Relaxed crystal structures

Ni2ScSbO6 (R3), relaxed in r2SCAN+U:
{"group": "R3", "cell": {"a": 5.174, "c": 14.067}, "sites": [["Ni", "3a", 0, 0, 0.355], ["Ni", "3a", 0, 0, 0.8501], ["Sb", "3a", 0, 0, 0.1535], ["Sc", "3a", 0, 0, 0.6468], ["O", "9b", 0.2959, 0, 0.2478], ["O", "9b", 0.6805, 0.9841, 0.7526]]}

Ni2FeTaO6 (R3), relaxed in r2SCAN+U:
{"group": "R3", "cell": {"a": 5.096, "c": 13.963}, "sites": [["Ni", "3a", 0, 0, 0.355], ["Ni", "3a", 0, 0, 0.8556], ["Ta", "3a", 0, 0, 0.1524], ["Fe", "3a", 0, 0, 0.6486], ["O", "9b", 0.2966, -0.0131, 0.2527], ["O", "9b", 0.6803, 0.9816, 0.7542]]}

MgNi2TeO6 (R3), relaxed in r2SCAN+U:
{"group": "R3", "cell": {"a": 5.121, "c": 13.857}, "sites": [["Ni", "3a", 0, 0, 0.355], ["Ni", "3a", 0, 0, 0.8482], ["Te", "3a", 0, 0, 0.1549], ["Mg", "3a", 0, 0, 0.6444], ["O", "9b", 0.2916, -0.0029, 0.2453], ["O", "9b", 0.6718, 0.9737, 0.7514]]}
